Relaxed surfaces of RbAg4In8 (I4/mmm)

Miller indices refer to the conventional cell with roughly a = 10.4 Å, c = 5.9 Å. A slab's termination, or an adsorbate's site, needn't be the most stable one. Unless it was free, the lattice is the bulk crystal's, which may come from another functional.

A (110) slab (16 Ag, 32 In and 4 Rb atoms), relaxed in r2SCAN:
52
Lattice="5.8834 0 0 0 14.4374 0 0 0 30.3374" pbc="T T F"
Rb 0 7.238 7.562
Ag 1.455 3.618 8.6
Ag 4.429 3.618 8.6
In 0 1.259 9.285
In 2.942 5.884 9.421
In 0 12.695 9.439
In 2.942 8.998 9.459
In 2.942 12.058 10.277
In 0 9.703 10.408
In 2.942 2.207 10.533
In 0 4.897 10.664
Ag 1.493 7.243 11.62
Ag 4.39 7.243 11.62
Ag 1.432 14.418 11.638
Ag 4.451 14.418 11.638
In 0 2.52 12.567
In 2.942 4.668 12.555
In 2.942 9.738 12.551
In 0 11.925 12.575
In 0 8.871 13.533
In 2.942 12.753 13.482
In 2.942 1.635 13.614
In 0 5.62 13.666
Ag 1.47 10.835 15.133
Ag 4.413 10.835 15.133
Rb 0 0.001 15.167
Ag 1.471 3.616 15.205
Ag 4.412 3.616 15.205
Rb 2.942 7.219 15.171
In 0 8.854 16.723
In 2.942 12.839 16.671
In 2.942 1.653 16.804
In 0 5.535 16.856
In 0 2.519 17.787
In 2.942 4.706 17.762
In 2.942 9.739 17.77
In 0 11.886 17.783
Ag 1.449 0.024 18.718
Ag 4.435 0.024 18.718
Ag 1.509 7.199 18.7
Ag 4.374 7.199 18.7
In 2.942 12.115 19.674
In 0 9.426 19.804
In 2.942 2.484 19.929
In 0 4.839 20.061
In 0 1.779 20.878
In 2.942 5.476 20.899
In 0 13.103 20.916
In 2.942 8.478 21.053
Ag 1.487 10.836 21.737
Ag 4.397 10.836 21.737
Rb 2.942 0.02 22.776

A (110) slab with H added as an adsorbate (16 Ag, 1 H, 32 In and 4 Rb atoms), relaxed in r2SCAN with the first 41 atoms held:
53
Lattice="5.8834 0 0 0 14.4374 0 0 0 30.3374" pbc="T T F"
Rb 0 7.238 6.312
Ag 1.455 3.618 7.35
Ag 4.429 3.618 7.35
In 0 1.259 8.035
In 2.942 5.884 8.171
In 2.942 8.998 8.209
In 0 12.695 8.189
In 2.942 12.058 9.027
In 0 9.703 9.158
In 2.942 2.207 9.283
In 0 4.897 9.414
Ag 1.493 7.243 10.37
Ag 4.39 7.243 10.37
Ag 1.432 14.418 10.388
Ag 4.451 14.418 10.388
In 0 2.52 11.317
In 2.942 4.668 11.305
In 2.942 9.738 11.301
In 0 11.925 11.325
In 2.942 12.753 12.232
In 0 8.871 12.283
In 2.942 1.635 12.364
In 0 5.62 12.416
Rb 0 0.001 13.917
Rb 2.942 7.219 13.921
Ag 1.47 10.835 13.883
Ag 4.413 10.835 13.883
Ag 1.471 3.616 13.955
Ag 4.412 3.616 13.955
In 2.942 12.839 15.421
In 0 8.854 15.473
In 2.942 1.653 15.554
In 0 5.535 15.606
In 0 2.519 16.537
In 2.942 4.706 16.512
In 2.942 9.739 16.52
In 0 11.886 16.533
Ag 1.509 7.199 17.45
Ag 4.374 7.199 17.45
Ag 1.449 0.024 17.468
Ag 4.435 0.024 17.468
In 2.942 12.059 18.419
In 2.942 2.493 18.712
In 0 9.531 18.729
In 0 4.827 18.832
In 0 13.05 19.624
In 0 1.757 19.66
In 2.942 5.504 19.669
In 2.942 8.541 19.729
Ag 1.524 10.913 20.725
Ag 4.36 10.913 20.725
Rb 2.942 14.352 21.588
H 2.942 11.354 21.869

A (110) slab with H added as an adsorbate (16 Ag, 1 H, 32 In and 4 Rb atoms), relaxed in r2SCAN with the first 41 atoms held:
53
Lattice="5.8834 0 0 0 14.4374 0 0 0 30.3374" pbc="T T F"
Rb 0 7.238 6.312
Ag 1.455 3.618 7.35
Ag 4.429 3.618 7.35
In 0 1.259 8.035
In 2.942 5.884 8.171
In 2.942 8.998 8.209
In 0 12.695 8.189
In 2.942 12.058 9.027
In 0 9.703 9.158
In 2.942 2.207 9.283
In 0 4.897 9.414
Ag 1.493 7.243 10.37
Ag 4.39 7.243 10.37
Ag 1.432 14.418 10.388
Ag 4.451 14.418 10.388
In 0 2.52 11.317
In 2.942 4.668 11.305
In 2.942 9.738 11.301
In 0 11.925 11.325
In 2.942 12.753 12.232
In 0 8.871 12.283
In 2.942 1.635 12.364
In 0 5.62 12.416
Rb 0 0.001 13.917
Rb 2.942 7.219 13.921
Ag 1.47 10.835 13.883
Ag 4.413 10.835 13.883
Ag 1.471 3.616 13.955
Ag 4.412 3.616 13.955
In 2.942 12.839 15.421
In 0 8.854 15.473
In 2.942 1.653 15.554
In 0 5.535 15.606
In 0 2.519 16.537
In 2.942 4.706 16.512
In 2.942 9.739 16.52
In 0 11.886 16.533
Ag 1.509 7.199 17.45
Ag 4.374 7.199 17.45
Ag 1.449 0.024 17.468
Ag 4.435 0.024 17.468
In 2.942 12.071 18.436
In 0 9.415 18.579
In 2.942 2.531 18.693
In 0 4.914 18.873
In 0 1.82 19.497
In 0 12.947 19.579
In 2.942 5.469 19.73
In 2.942 8.43 19.865
Ag 1.504 10.774 20.54
Ag 4.38 10.774 20.54
H 0 1.417 21.262
Rb 2.942 0.064 21.503

A (110) slab with S added as an adsorbate (16 Ag, 32 In, 4 Rb and 1 S atoms), relaxed in r2SCAN with the first 41 atoms held:
53
Lattice="5.8834 0 0 0 14.4374 0 0 0 30.3374" pbc="T T F"
Rb 0 7.238 6.312
Ag 1.455 3.618 7.35
Ag 4.429 3.618 7.35
In 0 1.259 8.035
In 2.942 5.884 8.171
In 2.942 8.998 8.209
In 0 12.695 8.189
In 2.942 12.058 9.027
In 0 9.703 9.158
In 2.942 2.207 9.283
In 0 4.897 9.414
Ag 1.493 7.243 10.37
Ag 4.39 7.243 10.37
Ag 1.432 14.418 10.388
Ag 4.451 14.418 10.388
In 0 2.52 11.317
In 2.942 4.668 11.305
In 2.942 9.738 11.301
In 0 11.925 11.325
In 2.942 12.753 12.232
In 0 8.871 12.283
In 2.942 1.635 12.364
In 0 5.62 12.416
Rb 0 0.001 13.917
Rb 2.942 7.219 13.921
Ag 1.47 10.835 13.883
Ag 4.413 10.835 13.883
Ag 1.471 3.616 13.955
Ag 4.412 3.616 13.955
In 2.942 12.839 15.421
In 0 8.854 15.473
In 2.942 1.653 15.554
In 0 5.535 15.606
In 0 2.519 16.537
In 2.942 4.706 16.512
In 2.942 9.739 16.52
In 0 11.886 16.533
Ag 1.509 7.199 17.45
Ag 4.374 7.199 17.45
Ag 1.449 0.024 17.468
Ag 4.435 0.024 17.468
In 2.941 11.987 18.528
In 0.001 9.485 18.586
In 2.942 2.479 18.738
In 0 4.834 18.819
In 0 13.087 19.521
In 0 1.816 19.687
In 2.941 5.476 19.695
In 2.942 8.449 19.82
Ag 1.502 10.66 20.721
Ag 4.381 10.663 20.719
Rb 2.942 14.079 21.876
S 0 12.344 21.97

A (110) slab with S added as an adsorbate (16 Ag, 32 In, 4 Rb and 1 S atoms), relaxed in r2SCAN with the first 41 atoms held:
53
Lattice="5.8834 0 0 0 14.4374 0 0 0 30.3374" pbc="T T F"
Rb 0 7.238 6.312
Ag 1.455 3.618 7.35
Ag 4.429 3.618 7.35
In 0 1.259 8.035
In 2.942 5.884 8.171
In 2.942 8.998 8.209
In 0 12.695 8.189
In 2.942 12.058 9.027
In 0 9.703 9.158
In 2.942 2.207 9.283
In 0 4.897 9.414
Ag 1.493 7.243 10.37
Ag 4.39 7.243 10.37
Ag 1.432 14.418 10.388
Ag 4.451 14.418 10.388
In 0 2.52 11.317
In 2.942 4.668 11.305
In 2.942 9.738 11.301
In 0 11.925 11.325
In 2.942 12.753 12.232
In 0 8.871 12.283
In 2.942 1.635 12.364
In 0 5.62 12.416
Rb 0 0.001 13.917
Rb 2.942 7.219 13.921
Ag 1.47 10.835 13.883
Ag 4.413 10.835 13.883
Ag 1.471 3.616 13.955
Ag 4.412 3.616 13.955
In 2.942 12.839 15.421
In 0 8.854 15.473
In 2.942 1.653 15.554
In 0 5.535 15.606
In 0 2.519 16.537
In 2.942 4.706 16.512
In 2.942 9.739 16.52
In 0 11.886 16.533
Ag 1.509 7.199 17.45
Ag 4.374 7.199 17.45
Ag 1.449 0.024 17.468
Ag 4.435 0.024 17.468
In 0.002 9.414 18.537
In 2.945 12.171 18.5
In 2.98 2.497 18.706
In 5.853 5.046 18.926
In 0.045 2.077 19.556
In 2.906 5.467 19.745
In 0.008 13.085 19.731
In 2.951 8.436 19.853
Ag 1.489 10.785 20.481
Ag 4.406 10.79 20.483
S 0.017 0.533 21.511
Rb 2.957 13.991 22.199

A (110) slab (16 Ag, 32 In and 4 Rb atoms), relaxed in r2SCAN with the first 41 atoms held:
52
Lattice="5.8834 0 0 0 14.4374 0 0 0 30.3374" pbc="T T F"
Rb 0 7.238 6.312
Ag 1.455 3.618 7.35
Ag 4.429 3.618 7.35
In 0 1.259 8.035
In 2.942 5.884 8.171
In 2.942 8.998 8.209
In 0 12.695 8.189
In 2.942 12.058 9.027
In 0 9.703 9.158
In 2.942 2.207 9.283
In 0 4.897 9.414
Ag 1.493 7.243 10.37
Ag 4.39 7.243 10.37
Ag 1.432 14.418 10.388
Ag 4.451 14.418 10.388
In 0 2.52 11.317
In 2.942 4.668 11.305
In 2.942 9.738 11.301
In 0 11.925 11.325
In 2.942 12.753 12.232
In 0 8.871 12.283
In 2.942 1.635 12.364
In 0 5.62 12.416
Rb 0 0.001 13.917
Rb 2.942 7.219 13.921
Ag 1.47 10.835 13.883
Ag 4.413 10.835 13.883
Ag 1.471 3.616 13.955
Ag 4.412 3.616 13.955
In 2.942 12.839 15.421
In 0 8.854 15.473
In 2.942 1.653 15.554
In 0 5.535 15.606
In 0 2.519 16.537
In 2.942 4.706 16.512
In 2.942 9.739 16.52
In 0 11.886 16.533
Ag 1.509 7.199 17.45
Ag 4.374 7.199 17.45
Ag 1.449 0.024 17.468
Ag 4.435 0.024 17.468
In 2.944 12.114 18.438
In 0.001 9.426 18.574
In 2.942 2.519 18.708
In 5.875 4.824 18.829
In 0.001 1.765 19.646
In 2.931 5.502 19.686
In 0.002 13.104 19.695
In 2.946 8.485 19.848
Ag 1.49 10.842 20.5
Ag 4.397 10.844 20.502
Rb 2.943 0.003 21.554

A (110) slab with H added as an adsorbate (32 Ag, 1 H, 64 In and 8 Rb atoms), relaxed in r2SCAN with the first 58 atoms held:
105
Lattice="11.7669 0 0 0 14.4374 0 0 0 30.3374" pbc="T T F"
Rb 0 7.238 6.312
Rb 5.883 7.238 6.312
Ag 1.455 3.618 7.35
Ag 4.429 3.618 7.35
Ag 7.338 3.618 7.35
Ag 10.312 3.618 7.35
In 0 1.259 8.035
In 5.883 1.259 8.035
In 2.942 5.884 8.171
In 8.825 5.884 8.171
In 2.942 8.998 8.209
In 8.825 8.998 8.209
In 0 12.695 8.189
In 5.883 12.695 8.189
In 2.942 12.058 9.027
In 8.825 12.058 9.027
In 0 9.703 9.158
In 5.883 9.703 9.158
In 2.942 2.207 9.283
In 8.825 2.207 9.283
In 0 4.897 9.414
In 5.883 4.897 9.414
Ag 1.493 7.243 10.37
Ag 4.39 7.243 10.37
Ag 7.376 7.243 10.37
Ag 10.274 7.243 10.37
Ag 1.432 14.418 10.388
Ag 4.451 14.418 10.388
Ag 7.316 14.418 10.388
Ag 10.335 14.418 10.388
In 0 2.52 11.317
In 5.883 2.52 11.317
In 2.942 4.668 11.305
In 8.825 4.668 11.305
In 2.942 9.738 11.301
In 8.825 9.738 11.301
In 0 11.925 11.325
In 5.883 11.925 11.325
In 2.942 12.753 12.232
In 8.825 12.753 12.232
In 0 8.871 12.283
In 5.883 8.871 12.283
In 2.942 1.635 12.364
In 8.825 1.635 12.364
In 0 5.62 12.416
In 5.883 5.62 12.416
Rb 0 0.001 13.917
Rb 5.883 0.001 13.917
Rb 2.942 7.219 13.921
Rb 8.825 7.219 13.921
Ag 1.47 10.835 13.883
Ag 4.413 10.835 13.883
Ag 7.354 10.835 13.883
Ag 10.297 10.835 13.883
Ag 1.471 3.616 13.955
Ag 4.412 3.616 13.955
Ag 7.355 3.616 13.955
Ag 10.295 3.616 13.955
In 8.825 12.846 15.448
In 5.886 8.86 15.543
In 11.764 8.86 15.543
In 2.942 12.837 15.467
In 2.942 1.645 15.584
In 8.825 1.654 15.594
In 5.908 5.545 15.643
In 11.742 5.545 15.643
In 2.942 4.689 16.546
In 2.942 9.725 16.476
In 5.889 2.52 16.588
In 11.762 2.52 16.588
In 8.825 4.728 16.57
In 8.825 9.737 16.578
In 5.89 11.879 16.555
In 11.76 11.879 16.555
Ag 1.447 0.023 17.51
Ag 4.437 0.023 17.51
Ag 7.328 0.007 17.503
Ag 10.322 0.007 17.503
Ag 1.509 7.178 17.451
Ag 4.375 7.178 17.451
Ag 7.392 7.256 17.561
Ag 10.259 7.256 17.561
In 2.942 12.047 18.44
In 8.825 12.108 18.484
In 0.108 9.441 18.714
In 5.775 9.441 18.714
In 2.942 2.466 18.755
In 8.825 2.485 18.753
In 5.887 4.832 18.885
In 11.763 4.832 18.885
In 5.885 1.736 19.704
In 11.765 1.736 19.704
In 2.942 5.473 19.7
In 8.825 5.499 19.724
In 0.013 13.066 19.693
In 5.87 13.066 19.693
In 2.942 8.465 19.782
In 8.825 8.474 19.963
Ag 7.366 10.836 20.562
Ag 10.284 10.836 20.562
Ag 1.528 10.883 20.725
Ag 4.356 10.883 20.725
Rb 2.942 14.321 21.64
Rb 8.825 14.406 21.596
H 2.942 11.315 21.875

A (110) slab with H added as an adsorbate (32 Ag, 1 H, 64 In and 8 Rb atoms), relaxed in r2SCAN with the first 58 atoms held:
105
Lattice="11.7669 0 0 0 14.4374 0 0 0 30.3374" pbc="T T F"
Rb 0 7.238 6.312
Rb 5.883 7.238 6.312
Ag 1.455 3.618 7.35
Ag 4.429 3.618 7.35
Ag 7.338 3.618 7.35
Ag 10.312 3.618 7.35
In 0 1.259 8.035
In 5.883 1.259 8.035
In 2.942 5.884 8.171
In 8.825 5.884 8.171
In 2.942 8.998 8.209
In 8.825 8.998 8.209
In 0 12.695 8.189
In 5.883 12.695 8.189
In 2.942 12.058 9.027
In 8.825 12.058 9.027
In 0 9.703 9.158
In 5.883 9.703 9.158
In 2.942 2.207 9.283
In 8.825 2.207 9.283
In 0 4.897 9.414
In 5.883 4.897 9.414
Ag 1.493 7.243 10.37
Ag 4.39 7.243 10.37
Ag 7.376 7.243 10.37
Ag 10.274 7.243 10.37
Ag 1.432 14.418 10.388
Ag 4.451 14.418 10.388
Ag 7.316 14.418 10.388
Ag 10.335 14.418 10.388
In 0 2.52 11.317
In 5.883 2.52 11.317
In 2.942 4.668 11.305
In 8.825 4.668 11.305
In 2.942 9.738 11.301
In 8.825 9.738 11.301
In 0 11.925 11.325
In 5.883 11.925 11.325
In 2.942 12.753 12.232
In 8.825 12.753 12.232
In 0 8.871 12.283
In 5.883 8.871 12.283
In 2.942 1.635 12.364
In 8.825 1.635 12.364
In 0 5.62 12.416
In 5.883 5.62 12.416
Rb 0 0.001 13.917
Rb 5.883 0.001 13.917
Rb 2.942 7.219 13.921
Rb 8.825 7.219 13.921
Ag 1.47 10.835 13.883
Ag 4.413 10.835 13.883
Ag 7.354 10.835 13.883
Ag 10.297 10.835 13.883
Ag 1.471 3.616 13.955
Ag 4.412 3.616 13.955
Ag 7.355 3.616 13.955
Ag 10.295 3.616 13.955
In 0 8.82 15.509
In 5.883 8.849 15.511
In 2.927 12.849 15.473
In 8.84 12.849 15.473
In 2.956 1.635 15.619
In 8.81 1.635 15.619
In 5.883 5.518 15.658
In 0 5.576 15.653
In 0 2.539 16.423
In 0 11.88 16.507
In 5.883 2.502 16.594
In 2.925 4.71 16.571
In 8.842 4.71 16.571
In 2.951 9.724 16.559
In 8.816 9.724 16.559
In 5.883 11.893 16.579
Ag 1.529 7.215 17.538
Ag 4.373 7.193 17.497
Ag 7.394 7.193 17.497
Ag 10.238 7.215 17.538
Ag 1.458 0.081 17.635
Ag 10.309 0.081 17.635
Ag 4.448 14.435 17.555
Ag 7.319 14.435 17.555
In 2.984 12.095 18.492
In 8.783 12.095 18.492
In 0 9.419 18.618
In 5.883 9.411 18.626
In 3.003 2.52 18.749
In 8.764 2.52 18.749
In 5.883 4.847 18.899
In 0 4.963 18.908
In 0 1.941 19.486
In 0 12.883 19.556
In 5.883 1.746 19.726
In 2.958 5.483 19.757
In 8.808 5.483 19.757
In 2.999 8.441 19.937
In 8.768 8.441 19.937
In 5.883 13.145 19.867
Ag 1.527 10.761 20.57
Ag 4.415 10.837 20.574
Ag 7.352 10.837 20.574
Ag 10.24 10.761 20.57
H 0 1.38 21.22
Rb 2.731 0.053 21.562
Rb 9.036 0.053 21.562

A (110) slab with S added as an adsorbate (32 Ag, 64 In, 8 Rb and 1 S atoms), relaxed in r2SCAN with the first 58 atoms held:
105
Lattice="11.7669 0 0 0 14.4374 0 0 0 30.3374" pbc="T T F"
Rb 0 7.238 6.312
Rb 5.883 7.238 6.312
Ag 1.455 3.618 7.35
Ag 4.429 3.618 7.35
Ag 7.338 3.618 7.35
Ag 10.312 3.618 7.35
In 0 1.259 8.035
In 5.883 1.259 8.035
In 2.942 5.884 8.171
In 8.825 5.884 8.171
In 2.942 8.998 8.209
In 8.825 8.998 8.209
In 0 12.695 8.189
In 5.883 12.695 8.189
In 2.942 12.058 9.027
In 8.825 12.058 9.027
In 0 9.703 9.158
In 5.883 9.703 9.158
In 2.942 2.207 9.283
In 8.825 2.207 9.283
In 0 4.897 9.414
In 5.883 4.897 9.414
Ag 1.493 7.243 10.37
Ag 4.39 7.243 10.37
Ag 7.376 7.243 10.37
Ag 10.274 7.243 10.37
Ag 1.432 14.418 10.388
Ag 4.451 14.418 10.388
Ag 7.316 14.418 10.388
Ag 10.335 14.418 10.388
In 0 2.52 11.317
In 5.883 2.52 11.317
In 2.942 4.668 11.305
In 8.825 4.668 11.305
In 2.942 9.738 11.301
In 8.825 9.738 11.301
In 0 11.925 11.325
In 5.883 11.925 11.325
In 2.942 12.753 12.232
In 8.825 12.753 12.232
In 0 8.871 12.283
In 5.883 8.871 12.283
In 2.942 1.635 12.364
In 8.825 1.635 12.364
In 0 5.62 12.416
In 5.883 5.62 12.416
Rb 0 0.001 13.917
Rb 5.883 0.001 13.917
Rb 2.942 7.219 13.921
Rb 8.825 7.219 13.921
Ag 1.47 10.835 13.883
Ag 4.413 10.835 13.883
Ag 7.354 10.835 13.883
Ag 10.297 10.835 13.883
Ag 1.471 3.616 13.955
Ag 4.412 3.616 13.955
Ag 7.355 3.616 13.955
Ag 10.295 3.616 13.955
In 0 8.826 15.503
In 5.883 8.84 15.487
In 2.936 12.854 15.471
In 8.831 12.854 15.471
In 2.971 1.669 15.59
In 8.795 1.669 15.59
In 5.883 5.537 15.64
In 0 5.584 15.607
In 0 11.868 16.4
In 0 2.556 16.529
In 2.942 4.717 16.547
In 8.825 4.717 16.547
In 2.943 9.74 16.525
In 8.824 9.74 16.525
In 5.883 2.518 16.598
In 5.883 11.885 16.584
Ag 1.478 0.114 17.497
Ag 10.289 0.114 17.497
Ag 1.511 7.235 17.501
Ag 4.364 7.213 17.47
Ag 7.403 7.213 17.47
Ag 10.256 7.235 17.501
Ag 4.446 14.428 17.523
Ag 7.321 14.428 17.523
In 2.889 12.073 18.507
In 8.878 12.073 18.507
In 5.883 9.413 18.602
In 0 9.514 18.63
In 2.99 2.505 18.777
In 8.776 2.505 18.777
In 0 4.902 18.826
In 5.883 4.841 18.879
In 0 13.023 19.408
In 0 1.876 19.627
In 5.883 1.739 19.735
In 2.943 5.518 19.705
In 8.824 5.518 19.705
In 5.883 13.14 19.799
In 2.978 8.487 19.869
In 8.789 8.487 19.869
Ag 4.426 10.846 20.54
Ag 7.341 10.846 20.54
Ag 1.552 10.724 20.731
Ag 10.215 10.724 20.731
Rb 2.737 14.305 21.693
Rb 9.03 14.305 21.693
S 0 12.399 21.925

A (110) slab with S added as an adsorbate (32 Ag, 64 In, 8 Rb and 1 S atoms), relaxed in r2SCAN with the first 58 atoms held:
105
Lattice="11.7669 0 0 0 14.4374 0 0 0 30.3374" pbc="T T F"
Rb 0 7.238 6.312
Rb 5.883 7.238 6.312
Ag 1.455 3.618 7.35
Ag 4.429 3.618 7.35
Ag 7.338 3.618 7.35
Ag 10.312 3.618 7.35
In 0 1.259 8.035
In 5.883 1.259 8.035
In 2.942 5.884 8.171
In 8.825 5.884 8.171
In 2.942 8.998 8.209
In 8.825 8.998 8.209
In 0 12.695 8.189
In 5.883 12.695 8.189
In 2.942 12.058 9.027
In 8.825 12.058 9.027
In 0 9.703 9.158
In 5.883 9.703 9.158
In 2.942 2.207 9.283
In 8.825 2.207 9.283
In 0 4.897 9.414
In 5.883 4.897 9.414
Ag 1.493 7.243 10.37
Ag 4.39 7.243 10.37
Ag 7.376 7.243 10.37
Ag 10.274 7.243 10.37
Ag 1.432 14.418 10.388
Ag 4.451 14.418 10.388
Ag 7.316 14.418 10.388
Ag 10.335 14.418 10.388
In 0 2.52 11.317
In 5.883 2.52 11.317
In 2.942 4.668 11.305
In 8.825 4.668 11.305
In 2.942 9.738 11.301
In 8.825 9.738 11.301
In 0 11.925 11.325
In 5.883 11.925 11.325
In 2.942 12.753 12.232
In 8.825 12.753 12.232
In 0 8.871 12.283
In 5.883 8.871 12.283
In 2.942 1.635 12.364
In 8.825 1.635 12.364
In 0 5.62 12.416
In 5.883 5.62 12.416
Rb 0 0.001 13.917
Rb 5.883 0.001 13.917
Rb 2.942 7.219 13.921
Rb 8.825 7.219 13.921
Ag 1.47 10.835 13.883
Ag 4.413 10.835 13.883
Ag 7.354 10.835 13.883
Ag 10.297 10.835 13.883
Ag 1.471 3.616 13.955
Ag 4.412 3.616 13.955
Ag 7.355 3.616 13.955
Ag 10.295 3.616 13.955
In 5.883 8.782 15.445
In 0 8.854 15.516
In 2.97 12.836 15.485
In 8.797 12.837 15.485
In 2.946 1.635 15.612
In 8.821 1.634 15.611
In 0 5.537 15.643
In 5.883 5.577 15.623
In 5.884 2.537 16.441
In 5.884 11.864 16.542
In -0.001 2.515 16.579
In 2.966 4.695 16.564
In 8.8 4.695 16.563
In 2.943 9.749 16.584
In 8.824 9.749 16.583
In -0.001 11.889 16.579
Ag 1.443 0.011 17.513
Ag 10.322 0.01 17.514
Ag 1.512 7.192 17.493
Ag 4.348 7.214 17.497
Ag 7.417 7.215 17.498
Ag 10.253 7.191 17.492
Ag 4.456 0.068 17.638
Ag 7.308 0.07 17.64
In 2.951 12.17 18.541
In 8.811 12.171 18.541
In 5.882 9.419 18.556
In 11.765 9.381 18.63
In 2.871 2.498 18.761
In 8.888 2.498 18.761
In -0.001 4.836 18.881
In 5.884 5.034 18.917
In 5.877 2.047 19.542
In 11.764 1.737 19.684
In 2.918 5.479 19.748
In 8.849 5.48 19.748
In 11.765 13.09 19.746
In 5.881 13.093 19.834
In 2.931 8.439 19.92
In 8.832 8.439 19.92
Ag 1.484 10.815 20.532
Ag 4.402 10.78 20.531
Ag 7.361 10.78 20.531
Ag 10.278 10.815 20.532
S 5.882 0.569 21.586
Rb 2.776 0.03 21.796
Rb 8.987 0.028 21.795

A (110) slab with CO added as an adsorbate (32 Ag, 1 C, 64 In, 1 O and 8 Rb atoms), relaxed in r2SCAN with the first 58 atoms held:
106
Lattice="11.7669 0 0 0 14.4374 0 0 0 30.3374" pbc="T T F"
Rb 0 7.238 6.312
Rb 5.883 7.238 6.312
Ag 1.455 3.618 7.35
Ag 4.429 3.618 7.35
Ag 7.338 3.618 7.35
Ag 10.312 3.618 7.35
In 0 1.259 8.035
In 5.883 1.259 8.035
In 2.942 5.884 8.171
In 8.825 5.884 8.171
In 2.942 8.998 8.209
In 8.825 8.998 8.209
In 0 12.695 8.189
In 5.883 12.695 8.189
In 2.942 12.058 9.027
In 8.825 12.058 9.027
In 0 9.703 9.158
In 5.883 9.703 9.158
In 2.942 2.207 9.283
In 8.825 2.207 9.283
In 0 4.897 9.414
In 5.883 4.897 9.414
Ag 1.493 7.243 10.37
Ag 4.39 7.243 10.37
Ag 7.376 7.243 10.37
Ag 10.274 7.243 10.37
Ag 1.432 14.418 10.388
Ag 4.451 14.418 10.388
Ag 7.316 14.418 10.388
Ag 10.335 14.418 10.388
In 0 2.52 11.317
In 5.883 2.52 11.317
In 2.942 4.668 11.305
In 8.825 4.668 11.305
In 2.942 9.738 11.301
In 8.825 9.738 11.301
In 0 11.925 11.325
In 5.883 11.925 11.325
In 2.942 12.753 12.232
In 8.825 12.753 12.232
In 0 8.871 12.283
In 5.883 8.871 12.283
In 2.942 1.635 12.364
In 8.825 1.635 12.364
In 0 5.62 12.416
In 5.883 5.62 12.416
Rb 0 0.001 13.917
Rb 5.883 0.001 13.917
Rb 2.942 7.219 13.921
Rb 8.825 7.219 13.921
Ag 1.47 10.835 13.883
Ag 4.413 10.835 13.883
Ag 7.354 10.835 13.883
Ag 10.297 10.835 13.883
Ag 1.471 3.616 13.955
Ag 4.412 3.616 13.955
Ag 7.355 3.616 13.955
Ag 10.295 3.616 13.955
In 8.821 12.848 15.44
In 5.889 8.844 15.5
In 0.003 8.87 15.54
In 2.935 12.825 15.473
In 2.951 1.641 15.586
In 8.814 1.654 15.585
In 5.895 5.544 15.627
In 11.755 5.559 15.626
In 2.94 4.701 16.539
In 2.955 9.74 16.549
In 0.003 2.532 16.564
In 5.874 2.519 16.574
In 8.838 4.711 16.557
In 8.82 9.742 16.575
In 5.887 11.878 16.578
In 11.752 11.892 16.556
Ag 1.444 0.039 17.496
Ag 7.309 0.031 17.502
Ag 10.321 0.034 17.478
Ag 1.517 7.182 17.469
Ag 4.368 7.189 17.461
Ag 7.423 7.183 17.487
Ag 10.276 7.242 17.534
Ag 4.419 14.417 17.532
In 2.848 12.098 18.53
In 8.809 12.155 18.466
In 5.904 9.364 18.612
In 2.944 2.494 18.738
In 8.828 2.495 18.749
In 0.098 9.422 18.681
In 0.005 4.843 18.869
In 5.889 4.839 18.877
In 0 1.755 19.675
In 5.885 1.764 19.681
In 2.947 5.495 19.707
In 8.831 5.488 19.723
In 11.754 13.101 19.701
In 2.964 8.473 19.841
In 5.885 13.134 19.757
In 8.822 8.452 19.923
Ag 4.431 10.837 20.486
Ag 7.367 10.84 20.515
Ag 10.252 10.83 20.49
Ag 1.49 10.837 20.737
Rb 8.837 0.015 21.602
Rb 2.934 0.053 21.622
C 1.7 11.411 22.785
O 1.975 12.244 23.53
